Relaxed surfaces of SbBiO4 (C2/c)

Miller indices refer to the conventional cell with roughly a = 12.0 Å, b = 4.9 Å, c = 5.5 Å, beta = 105.3°. A slab's termination, or an adsorbate's site, needn't be the most stable one. Unless it was free, the lattice is the bulk crystal's, which may come from another functional.

A (100) slab (4 Bi, 16 O and 4 Sb atoms), relaxed in r2SCAN with the first 10 atoms held:
24
Lattice="4.9164 0 0 0 5.5079 0 0 0 25.0402" pbc="T T F"
Bi 1.17 2.576 10.865
Bi 3.747 5.33 10.865
O 0.453 0.688 11.986
O 4.464 3.442 11.986
O 2.655 1.623 13.054
O 2.262 4.377 13.054
Sb 1.229 0.422 13.777
Sb 3.687 3.176 13.777
O 0.196 1.975 14.5
O 4.72 4.729 14.5
O 4.688 0.401 7.058
O 0.228 3.155 7.058
Sb 3.803 1.967 7.869
Sb 1.114 4.721 7.869
O 2.243 0.796 8.327
O 2.673 3.55 8.327
O 4.45 1.725 9.681
O 0.466 4.479 9.681
O 2.071 0.16 15.507
O 2.845 2.914 15.507
Bi 3.467 1.034 16.867
Bi 1.449 3.787 16.867
O 1.849 1.931 17.81
O 3.068 4.685 17.81

A (11-1) slab (6 Bi, 24 O and 6 Sb atoms), relaxed in r2SCAN:
36
Lattice="6.5096 0 0 3.172 6.6668 0 0 0 25.6157" pbc="T T F"
O 7.081 6.192 7.301
Bi 9.191 6.518 7.416
O 5.921 1.908 7.784
O 4.585 6.4 8.977
Sb 6.518 6.152 9.155
O 3.554 1.51 9.255
Sb 5.115 2.715 9.318
O 6.41 4.151 9.253
O 8.542 6.045 9.392
O 3.719 3.862 10.054
O 5.879 1.877 10.874
Bi 3.572 5.857 10.921
Bi 2.063 2.537 10.973
O 6.2 6.293 11.129
O 8.335 4.529 11.785
O 3.447 2.313 12.587
O 5.521 4.112 12.639
Sb 5.382 2.151 12.808
Sb 6.968 5.484 12.808
O 5.243 0.19 12.977
O 7.317 1.989 13.029
O 5.601 6.44 13.831
O 7.735 4.676 14.487
Bi 2.191 1.765 14.643
O 4.885 2.425 14.742
Bi 3.854 5.112 14.695
O 0.535 0.44 15.561
O 5.394 4.924 16.224
Sb 5.649 1.587 16.298
O 4.354 0.151 16.363
O 7.21 2.792 16.361
Sb 7.418 4.817 16.461
O 2.841 4.569 16.639
O 4.842 2.394 17.832
Bi 4.744 4.451 18.2
O 6.855 4.777 18.315

A (111) slab (8 Bi, 32 O and 8 Sb atoms), relaxed in r2SCAN:
48
Lattice="6.5096 0 0 -0.5411 7.3631 0 0 0 27.0338" pbc="T T F"
O 4.11 3.471 7.291
O 0.609 4.393 7.356
O 4.753 6.015 8.053
O 1.058 0.322 8.212
O 3.848 0.788 8.254
Sb 5.521 4.196 8.418
Bi 1.826 6.001 8.424
Bi 2.706 2.556 8.544
Sb 5.698 0.442 8.708
O 6.091 2.347 9.071
O 0.22 5.09 9.76
O 3.943 3.981 9.854
O 5.604 0.031 10.593
O 2.146 6.571 10.679
O 3.428 1.762 11.275
O 1.867 3.827 11.721
Sb 3.824 3.636 11.848
Bi 0.484 5.486 11.824
Bi 0.673 1.868 11.915
Sb 3.504 7.32 11.877
O 5.773 3.48 11.966
O 4.18 5.516 12.381
O 5.429 0.777 13.026
O 2.064 7.295 13.252
O 3.695 3.149 13.782
O 0.871 2.303 14.008
O 1.579 4.928 14.653
Bi 5.627 1.212 15.119
O -0.015 6.964 15.067
Sb 2.255 3.124 15.156
Bi 5.275 4.958 15.21
Sb 1.935 6.808 15.185
O 3.892 6.617 15.312
O 2.872 1.319 15.759
O 0.696 3.05 16.441
O 3.613 3.872 16.355
O 1.816 6.462 17.18
O 5.539 5.353 17.273
O 0.209 0.734 17.963
Sb 0.602 2.638 18.326
Bi 3.594 0.525 18.49
Bi 3.932 4.442 18.61
Sb 0.238 6.248 18.616
O 2.451 2.293 18.78
O 5.242 2.759 18.822
O 1.006 4.428 18.981
O 5.15 6.05 19.678
O 1.649 6.973 19.743
